Orthorhombic ZrAl2N from first principles

This crystal was modelled from ZrTi2N (Cmmm; itself a constructed crystal) by replacing Ti by Al.

How was it computed?
VASP relaxed the cell in PBEsol, with PBE PAW potentials (N, Al, Zr_sv), a 520 eV cutoff, Gaussian smearing of 0.1 eV. That geometry also served for the hybrid HSE06 (VASP). A copy was also relaxed with the machine-learned potential PET-OMAD-S.

Computing times, on virtual CPUs of a shared Intel Xeon server
Method | k-points | One run
PBEsol (VASP) | 9×9×12 | 58 s on 1 CPU
r2SCAN (VASP) | 9×9×12 | 2.5 min on 1 CPU
MS-B86bl (VASP) | 9×9×12 | 2.5 min on 1 CPU
HSE06 (VASP) | 8×8×10 | 6.9 min on 16 CPUs
HSE03 (VASP) | 8×8×10 | 6.6 min on 16 CPUs
RPA@r2SCAN (VASP) | n/a | 40 min on 8 CPUs
PET-OMAD-S | n/a | under 1 s on 1 CPU
One run is the wall time to compute the 4-atom cell from scratch, at fixed geometry with those k-points, plus any analysis of its bands, orbitals and charges, which differs between methods. HSE06 (VASP) takes its exact exchange from every second k-point along each axis. HSE03 (VASP) takes its exact exchange from every second k-point along each axis. The RPA's time for a cell covers about twenty starts of its program, on the primitive cell and several k-meshes, which count as one run.

HSE06 tends to make a metal's bands too wide and its moments too large, so a GGA is often nearer to measurement. The density of states is a broadened average over interpolated bands, and can be 20% or more from the value at the Fermi level itself.

Where are the atoms?
The crystal is orthorhombic (Cmmm). Its primitive cell in extended XYZ format, in Å:
4
Lattice="2.3223 -4.0035 0 2.3223 4.0035 0 0 0 2.9655" pbc="T T T"
N 2.322 0 0
Al 2.322 -1.371 1.483
Al 2.322 1.371 1.483
Zr 0 0 0

What is known of its stability?
At 0 K, PBEsol finds no imaginary vibration at the zone centre, though PET-OMAD-S finds it unstable, with imaginary vibration in a supercell of 64 atoms (down to 27i cm⁻¹). The RPA's numerical error is about 5 meV per atom in a crystal with a clear gap and 15 in one without, or at times three times that, so it doesn't resolve smaller differences. In RPA@r2SCAN (VASP), at the PBEsol geometry and so with some strain energy, this crystal's formation energy from the elements is −0.628 eV/atom.

What does the calculation predict?
Property | Method and value
Formation energy (eV/atom) | PBEsol gives −0.677, PET-OMAD-S gives −0.665
Volume per atom (Å³) | PBEsol gives 13.79, PET-OMAD-S gives 13.81
Bulk modulus (GPa) | PBEsol gives 148, PET-OMAD-S gives 138
Density of states at E_F (states/eV per atom) | PBEsol gives 0.51, HSE06 gives 0.32
Shear modulus (GPa) | PBEsol gives 67, PET-OMAD-S gives 55
Debye temperature from elasticity (K) | PBEsol gives 519, PET-OMAD-S gives 471

It has no band gap in PBEsol, and the states at the Fermi level are mainly Zr d. It has none in HSE06 or HSE03 either.